Relaxed crystal structures

NiTe2O5 (Pbcn), relaxed in r2SCAN+U:
{"group": "Pbcn", "cell": {"a": 7.276, "b": 10.657, "c": 5.939}, "sites": [["Ni", "4c", 0, 0.0605, 0.25], ["Te", "8d", 0.135, 0.3455, 0.0048], ["O", "4c", 0, 0.4359, 0.25], ["O", "8d", 0.1902, 0.2024, 0.1761], ["O", "8d", 0.3546, 0.4318, 0.0519]]}

NiTeO3 (R-3), relaxed in r2SCAN+U:
{"group": "R-3", "cell": {"a": 5.064, "c": 20.513}, "sites": [["Ni", "6c", 0, 0, 0.3334], ["Te", "6c", 0, 0, 0.0969], ["O", "18f", 0.3337, 0.0002, 0.0571]]}

NiTe2O5 (C2/c), relaxed in r2SCAN+U:
{"group": "C2/c", "cell": {"a": 22.248, "b": 5.186, "c": 11.501, "beta": 128.68}, "sites": [["Ni", "8f", 0.2594, 0.8186, 0.1535], ["Te", "8f", 0.0746, 0.6697, 0.0753], ["Te", "8f", 0.1673, 0.3092, 0.9728], ["O", "8f", 0.1347, 0.4661, 0.2463], ["O", "8f", 0.1513, 0.6435, 0.0333], ["O", "8f", 0.2133, 0.1525, 0.1605], ["O", "8f", 0.261, 0.4893, 0.0384], ["O", "8f", 0.0221, 0.4019, 0.9317]]}

Ni2SiO4 (Imma), relaxed in r2SCAN+U:
{"group": "Imma", "cell": {"a": 5.691, "b": 11.441, "c": 8.195}, "sites": [["Ni", "4a", 0, 0, 0], ["Ni", "4e", 0, 0.25, 0.9763], ["Ni", "8g", 0.25, 0.1246, 0.25], ["Si", "8h", 0, 0.1212, 0.617], ["O", "4e", 0, 0.25, 0.2218], ["O", "4e", 0, 0.25, 0.7175], ["O", "8h", 0, 0.9881, 0.2544], ["O", "16j", 0.2617, 0.1233, 0.9948]]}

NiTeO3 (P63), relaxed in r2SCAN+U:
{"group": "P6_3", "cell": {"a": 5.555, "c": 5.332}, "sites": [["Ni", "2a", 0, 0, 0.078], ["Te", "2b", "1/3", "2/3", 0.0056], ["O", "6c", 0.197, 0.3269, 0.835]]}

NiTeO3 (P63), relaxed in r2SCANh:
{"group": "P6_3", "cell": {"a": 5.545, "c": 5.311}, "sites": [["Ni", "2a", 0, 0, 0.078], ["Te", "2b", "1/3", "2/3", 0.0056], ["O", "6c", 0.1834, 0.3269, 0.8352]]}

NiTeO3 (P6322), relaxed in r2SCAN+U:
{"group": "P6_322", "cell": {"a": 5.063, "c": 13.694}, "sites": [["Ni", "2b", 0, 0, 0.25], ["Ni", "2d", "1/3", "2/3", 0.75], ["Te", "4f", "1/3", "2/3", 0.3952], ["O", "12i", 0.6669, 0.6666, 0.3355]]}

NiTeO3 (Pbca), relaxed in r2SCAN+U:
{"group": "Pbca", "cell": {"a": 7.195, "b": 6.154, "c": 12.693}, "sites": [["Ni", "8c", 0.0993, 0.1308, 0.4128], ["Te", "8c", 0.0641, 0.0918, 0.1458], ["O", "8c", 0.0453, 0.3537, 0.0681], ["O", "8c", 0.9741, 0.2006, 0.2734], ["O", "8c", 0.8414, 0.9688, 0.0905]]}
